Relaxed structures from a DFT study of the etch step *Al + *OH + HBr(g) → *Al-Br + H2O(g) (HBr turning OH into H2O) on hydroxylated α-Al2O3(1-102), with 4.1 terminal OH and 4.1 bridging OH per nm²

They can include metastable forms and reference structures, such as a clean host or a free molecule. Learned potentials proposed many of the starting structures, and made any amorphous part.

A slab (Al60BrH19O99), relaxed in r2SCAN+rVV10 with the first 65 atoms held:
179
Lattice="10.7983 0 0 0.6738 11.2722 0 0 0 27.5" pbc="T T F"
H 9.309 0.597 6
H 5.128 2.852 6.002
H 0.938 5.106 6
H 7.551 7.364 6.001
H 3.372 9.616 6.002
O 9.184 0.006 6.743
O 5 2.26 6.744
O 0.815 4.515 6.743
O 7.428 6.771 6.744
O 3.245 9.024 6.744
H 6.199 1.309 7.363
H 2.016 3.564 7.362
H 8.631 5.818 7.363
H 4.444 8.073 7.362
H 11.059 10.328 7.363
O 6.59 0.655 8.027
O 2.406 2.909 8.026
O 9.019 5.164 8.027
O 4.834 7.418 8.027
O 0.65 9.673 8.026
O 1.939 0.255 8.116
O 8.552 2.51 8.116
O 4.368 4.764 8.116
O 10.981 7.018 8.116
O 6.796 9.273 8.116
Al 8.48 0.653 8.254
Al 4.296 2.907 8.255
Al 10.91 5.162 8.255
Al 6.725 7.416 8.255
Al 2.541 9.671 8.255
Al 1.013 1.689 8.575
Al 7.627 3.944 8.575
Al 3.443 6.198 8.575
Al 10.056 8.452 8.575
Al 5.872 10.707 8.576
O 10.252 0.896 9.113
O 4.387 1.123 9.067
O 6.068 3.15 9.114
O 0.202 3.378 9.067
O 1.883 5.405 9.114
O 6.816 5.633 9.067
O 8.497 7.659 9.114
O 2.631 7.887 9.067
O 4.312 9.914 9.114
O 9.245 10.141 9.067
Al 2.867 0.288 9.807
Al 9.481 2.543 9.807
Al 5.297 4.797 9.807
Al 1.112 7.052 9.807
Al 7.726 9.306 9.807
Al 6.195 1.466 9.877
Al 2.01 3.721 9.877
Al 8.624 5.976 9.878
Al 4.439 8.23 9.877
Al 11.053 10.484 9.877
O 7.992 1.322 10.22
O 1.82 1.793 10.235
O 3.807 3.576 10.22
O 8.433 4.047 10.235
O 10.421 5.831 10.22
O 4.249 6.301 10.235
O 6.236 8.085 10.22
O 10.862 8.556 10.235
O 2.051 10.34 10.22
O 6.678 10.811 10.236
O 10.096 2.152 11.538
O 5.909 4.406 11.539
O 1.726 6.663 11.537
O 8.342 8.918 11.536
O 4.156 11.173 11.538
O 5.491 1.721 11.559
O 1.309 3.977 11.557
O 7.92 6.23 11.556
O 3.736 8.485 11.557
O 10.352 10.741 11.56
Al 8.586 0.926 11.904
Al 1.107 2.061 11.931
Al 4.403 3.18 11.902
Al 7.719 4.312 11.931
Al 11.016 5.432 11.9
Al 3.535 6.567 11.93
Al 6.831 7.686 11.9
Al 10.15 8.824 11.929
Al 2.648 9.944 11.902
Al 5.964 11.078 11.93
O 7.095 0.093 12.629
O 1.234 0.349 12.617
O 2.915 2.349 12.629
O 7.844 2.601 12.607
O 9.526 4.604 12.625
O 3.66 4.856 12.613
O 5.34 6.855 12.629
O 10.275 7.112 12.609
O 1.159 9.115 12.635
O 6.089 9.365 12.607
Al 3.043 0.641 13.313
Al 6.354 1.773 13.341
Al 9.656 2.891 13.311
Al 2.171 4.026 13.342
Al 5.465 5.142 13.316
Al 8.783 6.279 13.337
Al 1.283 7.398 13.309
Al 4.6 8.531 13.335
Al 7.896 9.653 13.305
Al 11.212 10.795 13.342
O 4.847 0.546 13.714
O 9.448 0.974 13.694
O 0.668 2.796 13.702
O 5.264 3.227 13.695
O 7.274 5.05 13.705
O 1.078 5.483 13.685
O 3.09 7.305 13.704
O 7.693 7.737 13.679
O 9.708 9.558 13.703
O 3.517 9.992 13.68
O 2.346 0.905 15.016
O 6.947 1.38 15.018
O 8.951 3.177 14.984
O 2.767 3.628 15.022
O 4.753 5.412 15.01
O 9.377 5.894 15.017
O 0.566 7.671 15.003
O 5.19 8.137 15.016
O 7.18 9.916 14.994
O 1.031 10.397 15.028
Al 5.463 0.155 15.445
Al 8.743 1.248 15.393
Al 1.284 2.409 15.435
Al 4.567 3.477 15.385
Al 7.892 4.662 15.435
Al 0.367 5.735 15.363
Al 3.703 6.915 15.435
Al 6.981 7.989 15.355
Al 10.303 9.145 15.424
Al 2.846 10.248 15.36
O 0.491 4.051 16.134
O 7.115 6.312 16.123
O 2.934 8.567 16.129
O 9.562 10.8 16.116
O 10.59 1.553 16.157
O 4.713 1.809 16.189
O 6.364 3.83 16.201
O 2.174 6.087 16.168
O 8.796 8.33 16.172
O 4.615 10.589 16.181
Al 7.991 10.01 16.644
Al 3.14 1.017 16.695
Al 9.707 3.246 16.675
Al 5.563 5.523 16.668
Al 1.374 7.771 16.665
Al 11.362 11.043 16.853
Al 6.574 2.015 16.968
Al 2.24 4.308 16.982
Al 8.883 6.551 16.99
Al 4.705 8.804 16.999
O 6.408 0.167 17.104
O 2.203 2.451 17.129
O 8.812 4.706 17.12
O 4.633 6.953 17.125
O 11.247 9.213 17.125
O 8.398 2.015 17.158
O 4.127 4.33 17.196
O 10.774 6.561 17.215
O 6.594 8.799 17.207
O 2.41 11.069 17.234
H 4.416 3.743 17.937
H 0.36 5.91 17.885
H 6.988 8.147 17.873
H 2.797 10.404 17.893
H 9.135 1.093 18.073
O 9.901 0.463 18.443
O 1.562 4.962 18.498
O 8.181 7.208 18.497
O 3.982 9.454 18.495
H 10.223 11.131 19.104
Br 5.827 2.636 19.194
H 8.04 6.617 19.238
H 1.486 4.404 19.271
H 3.919 8.914 19.282

A slab (Al60BrH19O99), relaxed in r2SCAN+rVV10 with the first 65 atoms held:
179
Lattice="10.7983 0 0 0.6738 11.2722 0 0 0 27.5" pbc="T T F"
H 9.309 0.597 6
H 5.128 2.852 6.002
H 0.938 5.106 6
H 7.551 7.364 6.001
H 3.372 9.616 6.002
O 9.184 0.006 6.743
O 5 2.26 6.744
O 0.815 4.515 6.743
O 7.428 6.771 6.744
O 3.245 9.024 6.744
H 6.199 1.309 7.363
H 2.016 3.564 7.362
H 8.631 5.818 7.363
H 4.444 8.073 7.362
H 11.059 10.328 7.363
O 6.59 0.655 8.027
O 2.406 2.909 8.026
O 9.019 5.164 8.027
O 4.834 7.418 8.027
O 0.65 9.673 8.026
O 1.939 0.255 8.116
O 8.552 2.51 8.116
O 4.368 4.764 8.116
O 10.981 7.018 8.116
O 6.796 9.273 8.116
Al 8.48 0.653 8.254
Al 4.296 2.907 8.255
Al 10.91 5.162 8.255
Al 6.725 7.416 8.255
Al 2.541 9.671 8.255
Al 1.013 1.689 8.575
Al 7.627 3.944 8.575
Al 3.443 6.198 8.575
Al 10.056 8.452 8.575
Al 5.872 10.707 8.576
O 10.252 0.896 9.113
O 4.387 1.123 9.067
O 6.068 3.15 9.114
O 0.202 3.378 9.067
O 1.883 5.405 9.114
O 6.816 5.633 9.067
O 8.497 7.659 9.114
O 2.631 7.887 9.067
O 4.312 9.914 9.114
O 9.245 10.141 9.067
Al 2.867 0.288 9.807
Al 9.481 2.543 9.807
Al 5.297 4.797 9.807
Al 1.112 7.052 9.807
Al 7.726 9.306 9.807
Al 6.195 1.466 9.877
Al 2.01 3.721 9.877
Al 8.624 5.976 9.878
Al 4.439 8.23 9.877
Al 11.053 10.484 9.877
O 7.992 1.322 10.22
O 1.82 1.793 10.235
O 3.807 3.576 10.22
O 8.433 4.047 10.235
O 10.421 5.831 10.22
O 4.249 6.301 10.235
O 6.236 8.085 10.22
O 10.862 8.556 10.235
O 2.051 10.34 10.22
O 6.678 10.811 10.236
O 10.096 2.152 11.538
O 5.909 4.405 11.539
O 1.727 6.663 11.537
O 8.341 8.918 11.537
O 4.156 11.173 11.538
O 5.491 1.721 11.56
O 1.309 3.976 11.556
O 7.919 6.231 11.556
O 3.736 8.485 11.557
O 10.351 10.74 11.56
Al 8.586 0.926 11.904
Al 1.107 2.061 11.931
Al 4.403 3.179 11.902
Al 7.718 4.312 11.93
Al 11.016 5.431 11.9
Al 3.535 6.567 11.93
Al 6.831 7.687 11.9
Al 10.149 8.824 11.929
Al 2.648 9.944 11.901
Al 5.965 11.078 11.931
O 7.095 0.093 12.631
O 1.235 0.349 12.617
O 2.915 2.348 12.63
O 7.843 2.6 12.606
O 9.525 4.603 12.623
O 3.66 4.856 12.613
O 5.341 6.855 12.629
O 10.274 7.112 12.608
O 1.159 9.114 12.634
O 6.089 9.366 12.609
Al 3.043 0.64 13.314
Al 6.354 1.773 13.342
Al 9.655 2.89 13.308
Al 2.171 4.025 13.342
Al 5.465 5.142 13.316
Al 8.782 6.28 13.335
Al 1.284 7.397 13.307
Al 4.601 8.532 13.336
Al 7.895 9.654 13.31
Al 11.212 10.795 13.342
O 4.847 0.546 13.717
O 9.447 0.974 13.692
O 0.668 2.796 13.7
O 5.264 3.227 13.695
O 7.273 5.05 13.703
O 1.078 5.481 13.682
O 3.091 7.305 13.703
O 7.694 7.738 13.681
O 9.708 9.558 13.705
O 3.518 9.993 13.68
O 2.344 0.903 15.019
O 6.948 1.382 15.02
O 8.948 3.178 14.98
O 2.766 3.625 15.024
O 4.753 5.412 15.009
O 9.376 5.892 15.014
O 0.566 7.666 14.998
O 5.192 8.14 15.018
O 7.184 9.917 15.003
O 1.031 10.4 15.026
Al 5.464 0.153 15.45
Al 8.745 1.248 15.39
Al 1.283 2.407 15.432
Al 4.567 3.477 15.384
Al 7.89 4.664 15.433
Al 0.365 5.735 15.359
Al 3.705 6.916 15.434
Al 6.985 7.995 15.36
Al 10.303 9.141 15.425
Al 2.841 10.247 15.357
O 0.492 4.053 16.132
O 7.115 6.313 16.121
O 2.935 8.567 16.127
O 9.564 10.805 16.123
O 10.589 1.556 16.151
O 4.71 1.81 16.19
O 6.363 3.831 16.201
O 2.174 6.087 16.165
O 8.795 8.33 16.176
O 4.608 10.591 16.187
Al 3.138 1.016 16.697
Al 9.708 3.249 16.664
Al 5.563 5.524 16.668
Al 1.376 7.767 16.659
Al 7.996 10.013 16.666
Al 11.348 11.031 16.862
Al 6.571 2.016 16.969
Al 2.239 4.308 16.979
Al 8.879 6.551 16.992
Al 4.704 8.804 17.001
O 6.402 0.172 17.105
O 2.199 2.449 17.134
O 8.811 4.706 17.116
O 4.632 6.953 17.125
O 11.251 9.203 17.107
O 8.399 2.019 17.161
O 4.125 4.33 17.195
O 10.77 6.559 17.211
O 6.592 8.802 17.214
O 2.396 11.076 17.257
H 4.417 3.743 17.936
H 11.147 5.914 17.887
H 6.984 8.147 17.88
H 2.791 10.398 17.899
H 9.094 1.095 18.048
O 9.781 0.368 18.428
O 1.56 4.959 18.494
O 8.166 7.196 18.496
O 3.975 9.45 18.497
H 10.236 0.708 19.202
Br 5.828 2.646 19.196
H 8.04 6.614 19.246
H 1.58 4.458 19.309
H 3.911 8.903 19.28

A slab (Al60BrH19O99), relaxed in r2SCAN+rVV10 with the first 65 atoms held:
179
Lattice="10.7983 0 0 0.6738 11.2722 0 0 0 27.5" pbc="T T F"
H 9.309 0.597 6
H 5.128 2.852 6.002
H 0.938 5.106 6
H 7.551 7.364 6.001
H 3.372 9.616 6.002
O 9.184 0.006 6.743
O 5 2.26 6.744
O 0.815 4.515 6.743
O 7.428 6.771 6.744
O 3.245 9.024 6.744
H 6.199 1.309 7.363
H 2.016 3.564 7.362
H 8.631 5.818 7.363
H 4.444 8.073 7.362
H 11.059 10.328 7.363
O 6.59 0.655 8.027
O 2.406 2.909 8.026
O 9.019 5.164 8.027
O 4.834 7.418 8.027
O 0.65 9.673 8.026
O 1.938 0.255 8.116
O 8.552 2.51 8.116
O 4.368 4.764 8.116
O 10.981 7.018 8.116
O 6.796 9.273 8.116
Al 8.48 0.653 8.254
Al 4.296 2.907 8.255
Al 10.91 5.162 8.255
Al 6.725 7.416 8.255
Al 2.541 9.671 8.254
Al 1.013 1.689 8.575
Al 7.627 3.944 8.575
Al 3.443 6.198 8.575
Al 10.056 8.452 8.575
Al 5.872 10.707 8.576
O 10.252 0.896 9.113
O 4.387 1.123 9.067
O 6.068 3.15 9.114
O 0.202 3.378 9.067
O 1.883 5.405 9.114
O 6.816 5.632 9.067
O 8.497 7.659 9.114
O 2.631 7.887 9.067
O 4.312 9.914 9.114
O 9.245 10.141 9.067
Al 2.867 0.288 9.807
Al 9.481 2.543 9.807
Al 5.297 4.797 9.807
Al 1.112 7.052 9.807
Al 7.726 9.306 9.807
Al 6.195 1.466 9.877
Al 2.01 3.721 9.877
Al 8.624 5.976 9.878
Al 4.439 8.23 9.877
Al 11.053 10.484 9.877
O 7.992 1.322 10.22
O 1.82 1.793 10.235
O 3.807 3.576 10.22
O 8.433 4.047 10.235
O 10.421 5.831 10.22
O 4.249 6.301 10.235
O 6.236 8.085 10.22
O 10.862 8.556 10.235
O 2.051 10.34 10.22
O 6.678 10.811 10.236
O 10.095 2.151 11.54
O 5.912 4.411 11.536
O 1.726 6.663 11.538
O 8.339 8.916 11.538
O 4.158 11.174 11.532
O 5.492 1.725 11.557
O 1.304 3.974 11.56
O 7.922 6.231 11.561
O 3.74 8.483 11.555
O 10.349 10.739 11.558
Al 8.582 0.924 11.901
Al 1.105 2.059 11.93
Al 4.403 3.186 11.901
Al 7.72 4.314 11.932
Al 11.01 5.432 11.903
Al 3.536 6.572 11.929
Al 6.84 7.694 11.906
Al 10.142 8.817 11.927
Al 2.654 9.939 11.897
Al 5.967 11.074 11.932
O 7.098 0.091 12.631
O 1.236 0.348 12.605
O 2.91 2.353 12.629
O 7.845 2.601 12.613
O 9.523 4.596 12.63
O 3.658 4.862 12.609
O 5.346 6.86 12.631
O 10.271 7.108 12.609
O 1.159 9.111 12.628
O 6.095 9.366 12.617
Al 3.043 0.644 13.304
Al 6.342 1.776 13.332
Al 9.651 2.887 13.314
Al 2.168 4.031 13.337
Al 5.47 5.151 13.314
Al 8.776 6.282 13.347
Al 1.284 7.395 13.306
Al 4.616 8.526 13.346
Al 7.889 9.657 13.342
Al 11.215 10.786 13.32
O 4.847 0.536 13.701
O 9.456 0.971 13.691
O 0.658 2.79 13.717
O 5.257 3.237 13.677
O 7.275 5.049 13.71
O 1.076 5.481 13.682
O 3.093 7.308 13.706
O 7.698 7.743 13.701
O 9.71 9.555 13.703
O 3.527 9.991 13.666
O 2.324 0.908 15.006
O 6.935 1.391 14.999
O 8.94 3.133 15.023
O 2.757 3.643 15.019
O 4.753 5.422 15.008
O 9.376 5.864 15.013
O 0.554 7.656 14.993
O 5.205 8.15 15.032
O 7.22 9.923 15.048
O 1.059 10.411 14.988
Al 8.698 1.228 15.346
Al 2.871 10.234 15.337
Al 5.487 0.125 15.434
Al 1.292 2.424 15.445
Al 4.551 3.506 15.356
Al 7.889 4.67 15.444
Al 0.363 5.731 15.363
Al 3.711 6.922 15.439
Al 7.018 8.047 15.413
Al 10.242 9.101 15.419
O 4.667 1.825 16.102
O 0.498 4.047 16.137
O 2.932 8.566 16.117
O 9.581 10.84 16.101
O 6.359 3.838 16.169
O 2.171 6.086 16.173
O 7.121 6.319 16.16
O 8.793 8.317 16.206
O 4.596 10.594 16.174
O 10.56 1.555 16.264
Al 1.374 7.766 16.648
Al 3.136 1.015 16.665
Al 9.739 3.257 16.678
Al 5.56 5.527 16.683
Al 11.385 10.991 16.695
Al 8.043 10.067 16.928
Al 6.387 2.069 16.969
Al 2.276 4.311 17.004
Al 8.857 6.542 17.048
Al 4.706 8.803 17.013
O 6.329 0.234 17.085
O 2.208 2.449 17.128
O 8.816 4.682 17.121
O 4.618 6.955 17.126
O 11.252 9.213 17.056
O 8.3 2.042 17.221
O 4.157 4.312 17.219
O 10.762 6.565 17.235
O 2.371 11.082 17.238
O 6.582 8.811 17.258
H 8.456 1.372 17.919
H 4.545 3.657 17.89
H 0.362 5.912 17.896
H 6.974 8.13 17.909
H 2.759 10.407 17.89
O 5.708 2.708 18.488
O 1.557 4.958 18.5
O 8.06 7.091 18.539
O 3.943 9.471 18.483
Br 9.137 10.465 19.115
H 8.553 7.571 19.207
H 5.655 2.15 19.265
H 1.513 4.438 19.302
H 3.909 8.969 19.297

A slab (Al60BrH19O99), relaxed in r2SCAN+rVV10 with the first 65 atoms held:
179
Lattice="10.7983 0 0 0.6738 11.2722 0 0 0 27.5" pbc="T T F"
H 9.31 0.6 6
H 5.13 2.85 6
H 0.94 5.11 6
H 7.55 7.36 6
H 3.37 9.62 6
O 9.18 0.01 6.74
O 5 2.26 6.74
O 0.81 4.52 6.74
O 7.43 6.77 6.74
O 3.25 9.02 6.74
H 6.2 1.31 7.36
H 2.02 3.56 7.36
H 8.63 5.82 7.36
H 4.44 8.07 7.36
H 11.06 10.33 7.36
O 6.59 0.66 8.03
O 2.41 2.91 8.03
O 9.02 5.16 8.03
O 4.83 7.42 8.03
O 0.65 9.67 8.03
O 1.94 0.26 8.12
O 8.55 2.51 8.12
O 4.37 4.76 8.12
O 10.98 7.02 8.12
O 6.8 9.27 8.12
Al 8.48 0.65 8.25
Al 4.3 2.91 8.25
Al 10.91 5.16 8.25
Al 2.54 9.67 8.25
Al 6.72 7.42 8.26
Al 1.01 1.69 8.58
Al 7.63 3.94 8.58
Al 3.44 6.2 8.58
Al 10.06 8.45 8.58
Al 5.87 10.71 8.58
O 10.25 0.9 9.11
O 4.39 1.12 9.07
O 6.07 3.15 9.11
O 10.998 3.38 9.07
O 1.88 5.4 9.11
O 6.82 5.63 9.07
O 8.5 7.66 9.11
O 2.63 7.89 9.07
O 4.31 9.91 9.11
O 9.24 10.14 9.07
Al 2.87 0.29 9.81
Al 9.48 2.54 9.81
Al 5.3 4.8 9.81
Al 1.11 7.05 9.81
Al 7.73 9.31 9.81
Al 6.2 1.47 9.88
Al 2.01 3.72 9.88
Al 8.62 5.98 9.88
Al 4.44 8.23 9.88
Al 11.05 10.48 9.88
O 7.99 1.32 10.22
O 1.82 1.79 10.24
O 3.81 3.58 10.22
O 8.43 4.05 10.24
O 10.42 5.83 10.22
O 4.25 6.3 10.24
O 6.24 8.09 10.22
O 10.86 8.56 10.24
O 2.05 10.34 10.22
O 6.68 10.81 10.24
O 10.095 2.154 11.538
O 5.91 4.406 11.542
O 1.727 6.663 11.537
O 8.341 8.918 11.54
O 4.158 11.172 11.54
O 5.493 1.723 11.562
O 1.308 3.977 11.559
O 7.919 6.232 11.561
O 3.738 8.486 11.56
O 10.35 10.741 11.559
Al 8.586 0.925 11.903
Al 1.106 2.06 11.933
Al 4.402 3.18 11.902
Al 7.718 4.315 11.933
Al 11.015 5.434 11.901
Al 3.536 6.569 11.934
Al 6.831 7.689 11.903
Al 10.149 8.825 11.935
Al 2.648 9.944 11.901
Al 5.966 11.079 11.933
O 7.096 0.096 12.637
O 1.234 0.349 12.615
O 2.914 2.348 12.631
O 7.844 2.602 12.613
O 9.525 4.604 12.631
O 3.661 4.857 12.614
O 5.342 6.857 12.632
O 10.274 7.112 12.611
O 1.158 9.113 12.631
O 6.089 9.367 12.612
Al 3.04 0.637 13.316
Al 6.354 1.774 13.346
Al 9.652 2.892 13.311
Al 2.169 4.028 13.34
Al 5.467 5.145 13.317
Al 8.783 6.282 13.342
Al 1.284 7.401 13.311
Al 4.599 8.536 13.343
Al 7.898 9.653 13.312
Al 11.216 10.789 13.343
O 4.848 0.547 13.717
O 9.451 0.974 13.683
O 0.663 2.796 13.703
O 5.264 3.228 13.697
O 7.274 5.048 13.711
O 1.079 5.485 13.682
O 3.092 7.306 13.706
O 7.694 7.737 13.685
O 9.707 9.561 13.705
O 3.512 9.995 13.687
O 2.337 0.907 15.015
O 6.953 1.388 15.031
O 8.938 3.16 15.003
O 2.764 3.631 15.017
O 4.756 5.412 15.012
O 9.378 5.888 15.021
O 0.568 7.672 15.003
O 5.195 8.138 15.021
O 7.184 9.917 15.001
O 1.017 10.398 15.023
Al 5.456 0.135 15.44
Al 8.76 1.228 15.363
Al 1.281 2.403 15.433
Al 4.555 3.487 15.377
Al 7.892 4.663 15.441
Al 0.372 5.749 15.36
Al 3.705 6.92 15.439
Al 6.989 7.992 15.365
Al 10.322 9.172 15.437
Al 2.812 10.252 15.371
O 0.501 4.061 16.119
O 7.119 6.308 16.129
O 2.935 8.566 16.131
O 9.552 10.816 16.124
O 10.56 1.574 16.168
O 4.702 1.813 16.18
O 6.364 3.824 16.208
O 2.177 6.089 16.169
O 8.801 8.335 16.177
O 4.614 10.592 16.181
Al 3.13 1.011 16.695
Al 9.748 3.262 16.664
Al 5.562 5.526 16.673
Al 1.375 7.774 16.668
Al 7.996 10.015 16.664
Al 6.492 2.013 16.946
Al 2.239 4.311 16.976
Al 8.89 6.553 16.995
Al 4.704 8.809 17.001
Al 11.322 11.062 16.993
O 6.395 0.174 17.102
O 2.198 2.452 17.121
O 8.821 4.695 17.122
O 4.635 6.956 17.128
O 11.249 9.208 17.125
O 8.363 2.033 17.201
O 4.124 4.333 17.193
O 10.776 6.556 17.215
O 6.596 8.802 17.214
O 2.412 11.064 17.225
H 8.756 1.387 17.881
H 4.407 3.747 17.939
H 0.367 5.904 17.884
H 6.987 8.15 17.882
H 2.802 10.409 17.893
O 9.931 0.456 18.486
O 1.553 4.954 18.492
O 8.176 7.198 18.498
O 3.985 9.46 18.496
Br 5.793 2.62 19.186
H 1.458 4.385 19.256
H 8.057 6.622 19.254
H 3.927 8.931 19.29
H 10.485 11.182 19.262

A slab (Al60BrH19O99), relaxed in r2SCAN+rVV10 with the first 65 atoms held:
179
Lattice="10.7983 0 0 0.6738 11.2722 0 0 0 27.5" pbc="T T F"
H 9.309 0.597 6
H 5.128 2.852 6.002
H 0.938 5.106 6
H 7.551 7.364 6.001
H 3.372 9.616 6.002
O 9.184 0.006 6.743
O 5 2.26 6.744
O 0.815 4.515 6.743
O 7.428 6.771 6.744
O 3.245 9.024 6.744
H 6.199 1.309 7.363
H 2.016 3.564 7.362
H 8.631 5.818 7.363
H 4.444 8.073 7.362
H 11.059 10.328 7.363
O 6.59 0.655 8.027
O 2.406 2.909 8.026
O 9.019 5.164 8.027
O 4.834 7.418 8.027
O 0.65 9.673 8.026
O 1.939 0.255 8.116
O 8.552 2.51 8.116
O 4.368 4.764 8.116
O 10.981 7.018 8.116
O 6.796 9.273 8.116
Al 8.48 0.653 8.254
Al 4.296 2.907 8.255
Al 10.91 5.162 8.255
Al 6.725 7.416 8.255
Al 2.541 9.671 8.255
Al 1.013 1.689 8.575
Al 7.627 3.944 8.575
Al 3.443 6.198 8.575
Al 10.056 8.452 8.575
Al 5.872 10.707 8.576
O 10.252 0.896 9.113
O 4.387 1.123 9.067
O 6.068 3.15 9.114
O 0.202 3.378 9.067
O 1.883 5.405 9.114
O 6.816 5.633 9.067
O 8.497 7.659 9.114
O 2.631 7.887 9.067
O 4.312 9.914 9.114
O 9.245 10.141 9.067
Al 2.867 0.288 9.807
Al 9.481 2.543 9.807
Al 5.297 4.797 9.807
Al 1.112 7.052 9.807
Al 7.726 9.306 9.807
Al 6.195 1.466 9.877
Al 2.01 3.721 9.877
Al 8.624 5.976 9.878
Al 4.439 8.23 9.877
Al 11.053 10.484 9.877
O 7.992 1.322 10.22
O 1.82 1.793 10.235
O 3.807 3.576 10.22
O 8.433 4.047 10.235
O 10.421 5.831 10.22
O 4.249 6.301 10.235
O 6.236 8.085 10.22
O 10.862 8.556 10.235
O 2.051 10.34 10.22
O 6.678 10.811 10.236
O 10.093 2.154 11.538
O 5.915 4.408 11.539
O 1.726 6.665 11.532
O 8.335 8.914 11.543
O 4.16 11.172 11.537
O 5.495 1.72 11.559
O 1.308 3.974 11.554
O 7.918 6.231 11.562
O 3.738 8.487 11.557
O 10.346 10.74 11.557
Al 8.582 0.922 11.904
Al 1.104 2.056 11.928
Al 4.409 3.175 11.899
Al 7.72 4.308 11.927
Al 11.018 5.431 11.897
Al 3.535 6.571 11.928
Al 6.832 7.699 11.907
Al 10.14 8.828 11.93
Al 2.648 9.947 11.901
Al 5.97 11.075 11.936
O 7.098 0.089 12.637
O 1.231 0.349 12.606
O 2.917 2.348 12.627
O 7.841 2.603 12.614
O 9.523 4.603 12.63
O 3.665 4.857 12.607
O 5.341 6.858 12.627
O 10.274 7.112 12.607
O 1.154 9.115 12.623
O 6.093 9.366 12.624
Al 3.05 0.635 13.312
Al 9.651 2.884 13.31
Al 2.179 4.017 13.327
Al 5.464 5.147 13.307
Al 8.777 6.287 13.321
Al 1.28 7.412 13.299
Al 4.597 8.538 13.34
Al 11.211 10.793 13.337
Al 6.352 1.763 13.353
Al 7.894 9.658 13.353
O 4.857 0.535 13.714
O 9.445 0.975 13.686
O 0.663 2.8 13.699
O 5.268 3.231 13.686
O 7.274 5.058 13.72
O 1.094 5.48 13.661
O 3.087 7.303 13.697
O 7.692 7.733 13.707
O 9.704 9.559 13.712
O 3.505 9.994 13.679
O 2.323 0.913 14.995
O 6.957 1.378 15.027
O 8.935 3.163 15.001
O 2.766 3.638 15.014
O 4.763 5.417 15.006
O 9.415 5.878 14.992
O 0.564 7.663 15.001
O 5.187 8.136 15.015
O 1.004 10.402 15.008
O 7.218 9.909 15.062
Al 0.448 5.724 15.33
Al 8.742 1.211 15.378
Al 1.276 2.406 15.429
Al 4.558 3.478 15.365
Al 7.85 4.601 15.422
Al 3.704 6.913 15.42
Al 6.987 8.049 15.4
Al 2.79 10.266 15.354
Al 5.499 0.124 15.465
Al 10.309 9.197 15.45
O 4.69 1.808 16.13
O 0.506 4.061 16.12
O 2.921 8.567 16.102
O 10.555 1.583 16.16
O 6.36 3.833 16.181
O 2.176 6.081 16.165
O 7.143 6.335 16.21
O 8.805 8.281 16.198
O 4.6 10.596 16.163
O 9.548 10.813 16.163
Al 3.136 1.009 16.657
Al 9.747 3.259 16.662
Al 5.545 5.522 16.675
Al 8.993 6.506 16.686
Al 1.37 7.783 16.661
Al 6.457 2.04 17.015
Al 2.275 4.289 16.999
Al 4.632 8.82 16.956
Al 8.043 10.031 16.951
Al 11.315 11.081 17.013
O 6.364 0.214 17.14
O 2.203 2.444 17.115
O 8.825 4.724 17.1
O 4.606 6.951 17.115
O 11.265 9.219 17.11
O 8.359 2.058 17.22
O 4.16 4.301 17.221
O 10.765 6.567 17.23
O 6.495 8.816 17.176
O 2.405 11.072 17.202
H 8.809 1.409 17.885
H 4.562 3.647 17.886
H 0.36 5.894 17.885
H 2.787 10.421 17.877
H 6.72 8.361 18.004
O 9.974 0.533 18.499
O 5.746 2.73 18.5
O 1.54 4.961 18.482
O 3.951 9.451 18.479
H 10.298 11.186 19.149
H 3.832 8.891 19.246
Br 8.611 9.314 19.224
H 5.663 2.184 19.282
H 1.436 4.418 19.263
